Relaxed surfaces of Cu5Ni2Sn4Sb4 (P-3m1)

Miller indices refer to the conventional cell with roughly a = 4.0 Å, c = 20.3 Å. A slab's termination, or an adsorbate's site, needn't be the most stable one. Unless it was free, the lattice is the bulk crystal's, which may come from another functional.

A (0001) slab (5 Cu, 2 Ni, 4 Sb and 4 Sn atoms), relaxed in r2SCAN:
15
Lattice="4.0575 0 0 -2.0288 3.5139 0 0 0 31.9649" pbc="T T F"
Sb 0 2.343 7.171
Cu 0 0 8.347
Sn 2.029 1.171 9.506
Cu 0 0 10.95
Sb 0 2.343 12.322
Ni 0 0 13.447
Sn 2.029 1.171 14.655
Cu 0 0 15.982
Sn 0 2.343 17.309
Ni 0 0 18.518
Sb 2.029 1.171 19.643
Cu 0 0 21.015
Sn 0 2.343 22.459
Cu 0 0 23.618
Sb 2.029 1.171 24.794

A (0001) slab with S added as an adsorbate (15 Cu, 6 Ni, 1 S, 12 Sb and 12 Sn atoms), relaxed in r2SCAN with the first 24 atoms held:
46
Lattice="0 7.0278 0 -6.0863 3.5139 0 0 0 31.9649" pbc="T T F"
Sb -4.058 2.343 5.921
Sb 0 2.343 5.921
Sb -2.029 5.857 5.921
Cu 0 0 7.097
Cu -2.029 3.514 7.097
Cu -4.058 7.028 7.097
Sn -2.029 1.171 8.256
Sn -4.058 4.685 8.256
Sn 0 4.685 8.256
Cu 0 0 9.7
Cu -2.029 3.514 9.7
Cu -4.058 7.028 9.7
Sb -4.058 2.343 11.072
Sb 0 2.343 11.072
Sb -2.029 5.857 11.072
Ni 0 0 12.197
Ni -2.029 3.514 12.197
Ni -4.058 7.028 12.197
Sn -2.029 1.171 13.405
Sn -4.058 4.685 13.405
Sn 0 4.685 13.405
Cu 0 0 14.732
Cu -2.029 3.514 14.732
Cu -4.058 7.028 14.732
Sn -0.002 2.335 16.067
Sn -2.023 5.86 16.065
Sn -4.065 9.373 16.066
Ni -6.082 3.516 17.293
Ni -2.031 3.517 17.254
Ni -4.056 7.026 17.254
Sb -4.055 4.687 18.378
Sb -0.003 4.677 18.392
Sb -2.037 8.2 18.391
Cu -6.082 3.516 19.818
Cu -2.039 3.468 19.751
Cu -4.103 7.038 19.752
Sn -2.085 5.821 21.04
Sn -0.08 2.325 21.179
Sn -4.112 9.307 21.175
Cu -2.108 3.533 22.307
Cu -4.076 6.949 22.306
Cu -0.153 6.936 22.37
Sb -2.146 1.262 23.565
Sb -6.066 8.048 23.561
Sb -3.422 5.051 23.973
S -5.506 3.861 24.458

A (0001) slab with S added as an adsorbate (15 Cu, 6 Ni, 1 S, 12 Sb and 12 Sn atoms), relaxed in r2SCAN with the first 24 atoms held:
46
Lattice="0 7.0278 0 -6.0863 3.5139 0 0 0 31.9649" pbc="T T F"
Sb -4.058 2.343 5.921
Sb 0 2.343 5.921
Sb -2.029 5.857 5.921
Cu 0 0 7.097
Cu -2.029 3.514 7.097
Cu -4.058 7.028 7.097
Sn -2.029 1.171 8.256
Sn -4.058 4.685 8.256
Sn 0 4.685 8.256
Cu 0 0 9.7
Cu -2.029 3.514 9.7
Cu -4.058 7.028 9.7
Sb -4.058 2.343 11.072
Sb 0 2.343 11.072
Sb -2.029 5.857 11.072
Ni 0 0 12.197
Ni -2.029 3.514 12.197
Ni -4.058 7.028 12.197
Sn -2.029 1.171 13.405
Sn -4.058 4.685 13.405
Sn 0 4.685 13.405
Cu 0 0 14.732
Cu -2.029 3.514 14.732
Cu -4.058 7.028 14.732
Sn -0.002 2.344 16.069
Sn -2.026 5.858 16.069
Sn -4.058 9.368 16.069
Ni 0 0 17.266
Ni -2.029 3.514 17.266
Ni -4.058 7.027 17.266
Sb -2.029 1.171 18.411
Sb -4.058 4.685 18.374
Sb 0 4.685 18.411
Cu -6.062 3.528 19.773
Cu -2.053 3.528 19.773
Cu -4.058 6.999 19.773
Sn -0.045 2.368 21.156
Sn -1.984 5.882 21.156
Sn -4.058 9.319 21.156
Cu -6.076 3.52 22.357
Cu -2.039 3.52 22.357
Cu -4.058 7.016 22.357
Sb -2.029 1.171 23.531
Sb -4.058 4.685 23.545
Sb 0 4.685 23.531
S -4.058 4.685 25.793

A (0001) slab (15 Cu, 6 Ni, 12 Sb and 12 Sn atoms), relaxed in r2SCAN with the first 24 atoms held:
45
Lattice="0 7.0278 0 -6.0863 3.5139 0 0 0 31.9649" pbc="T T F"
Sb -4.058 2.343 5.921
Sb 0 2.343 5.921
Sb -2.029 5.857 5.921
Cu 0 0 7.097
Cu -2.029 3.514 7.097
Cu -4.058 7.028 7.097
Sn -2.029 1.171 8.256
Sn -4.058 4.685 8.256
Sn 0 4.685 8.256
Cu 0 0 9.7
Cu -2.029 3.514 9.7
Cu -4.058 7.028 9.7
Sb -4.058 2.343 11.072
Sb 0 2.343 11.072
Sb -2.029 5.857 11.072
Ni 0 0 12.197
Ni -2.029 3.514 12.197
Ni -4.058 7.028 12.197
Sn -2.029 1.171 13.405
Sn -4.058 4.685 13.405
Sn 0 4.685 13.405
Cu 0 0 14.732
Cu -2.029 3.514 14.732
Cu -4.058 7.028 14.732
Sn -0.002 2.341 16.072
Sn -2.031 5.855 16.072
Sn -4.06 9.369 16.072
Ni -2.031 3.513 17.262
Ni -4.059 7.026 17.262
Ni -0.002 7.027 17.262
Sb -4.061 4.683 18.405
Sb -0.004 4.683 18.403
Sb -2.032 8.197 18.403
Cu -2.035 3.509 19.762
Cu -4.065 7.025 19.762
Cu -0.007 7.024 19.762
Sn -0.008 2.337 21.209
Sn -2.037 5.852 21.206
Sn -4.066 9.366 21.209
Cu -2.035 3.51 22.353
Cu -4.064 7.024 22.353
Cu -0.009 7.023 22.354
Sb -4.064 4.681 23.516
Sb -0.009 4.68 23.516
Sb -2.038 8.194 23.516
